Relaxed crystal structures

Sb2TeS5 (Cmcm), relaxed in HSE06+D3:
{"group": "Cmcm", "cell": {"a": 5.292, "b": 14.152, "c": 12.147}, "sites": [["Sb", "8f", 0, 0.1664, 0.0669], ["Te", "4c", 0, 0.8306, 0.25], ["S", "4c", 0, 0.2936, 0.25], ["S", "8f", 0, 0.0573, 0.608], ["S", "8f", 0, 0.308, 0.5489]]}

Na2SO3 (P-3), relaxed in HSE06+D3:
{"group": "P-3", "cell": {"a": 5.397, "c": 5.941}, "sites": [["Na", "1a", 0, 0, 0], ["Na", "1b", 0, 0, 0.5], ["Na", "2d", "1/3", "2/3", 0.6599], ["S", "2d", "1/3", "2/3", 0.1608], ["O", "6g", 0.1186, 0.3812, 0.2648]]}

(SF3)(BF4) (Pnma), relaxed in HSE06+D3:
{"group": "Pnma", "cell": {"a": 10.663, "b": 5.913, "c": 7.805}, "sites": [["S", "4c", 0.154, 0.25, 0.1987], ["B", "4c", 0.0074, 0.25, 0.6879], ["F", "4c", 0.2652, 0.25, 1.3182], ["F", "8d", 0.1961, 0.0584, 0.0846], ["F", "8d", 0.0346, 0.0574, 0.7864], ["F", "4c", 0.8795, 0.25, 0.6483], ["F", "4c", 0.0794, 0.25, 0.54]]}

SO2Cl2 (Fdd2), relaxed in HSE06+D3:
{"group": "Fdd2", "cell": {"a": 15.018, "b": 10.294, "c": 5.564}, "sites": [["S", "8a", 0, 0, 0.5], ["Cl", "16b", 0.0451, 0.1346, 0.2727], ["O", "16b", 0.926, 0.0527, 0.624]]}

SOF2 (Pmn21), relaxed in HSE06+D3:
{"group": "Pmn2_1", "cell": {"a": 5.208, "b": 6.182, "c": 4.292}, "sites": [["S", "2a", 0, 0.3128, 0.5], ["O", "2a", 0, 0.5063, 0.3204], ["F", "4b", 0.2202, 0.1676, 0.3564]]}

SOF2 (P21), relaxed in HSE06+D3:
{"group": "P2_1", "cell": {"a": 6.133, "b": 4.289, "c": 5.205, "beta": 98.93}, "sites": [["S", "2a", 0.3082, 0.5, 0.7107], ["O", "2a", 0.5027, 0.3145, 0.755], ["F", "2a", 0.1487, 0.3587, 0.8913], ["F", "2a", 0.1674, 0.3625, 0.4544]]}

SOF2 (Pmn21), relaxed in r2SCAN+rVV10:
{"group": "Pmn2_1", "cell": {"a": 5.102, "b": 5.945, "c": 4.064}, "sites": [["S", "2a", 0, 0.3121, 0.5], ["O", "2a", 0, 0.5194, 0.3204], ["F", "4b", 0.2267, 0.1646, 0.3364]]}

SOF2 (P21/c), relaxed in HSE06+D3:
{"group": "P2_1/c", "cell": {"a": 5.21, "b": 4.259, "c": 12.346, "beta": 97.39}, "sites": [["S", "4e", 0.7185, 0.3847, 0.1546], ["O", "4e", 0.7527, 0.1964, 0.2506], ["F", "4e", 0.9027, 0.2384, 0.0759], ["F", "4e", 0.4654, 0.2527, 0.0842]]}

SOF2 (Pca21), relaxed in HSE06+D3:
{"group": "Pca2_1", "cell": {"a": 8.155, "b": 7.178, "c": 4.761}, "sites": [["S", "4a", 0.0508, 0.2177, 0.5], ["O", "4a", 0.0993, 0.1432, 0.7646], ["F", "4a", 0.1053, 0.4297, 0.5086], ["F", "4a", 0.8629, 0.266, 0.5321]]}

SOF2 (P21/c), relaxed in HSE06+D3:
{"group": "P2_1/c", "cell": {"a": 5.237, "b": 7.059, "c": 14.551, "beta": 97.39}, "sites": [["S", "4e", 0.0357, 0.2216, 0.3499], ["S", "4e", 0.4531, 0.1577, 0.137], ["O", "4e", 0.0048, 0.6925, 0.2477], ["O", "4e", 0.4708, 0.5344, 0.6668], ["F", "4e", 0.1659, 0.589, 0.1092], ["F", "4e", 0.2015, 0.1676, 0.0637], ["F", "4e", 0.2708, 0.0897, 0.3871], ["F", "4e", 0.362, 0.6749, 0.4404]]}
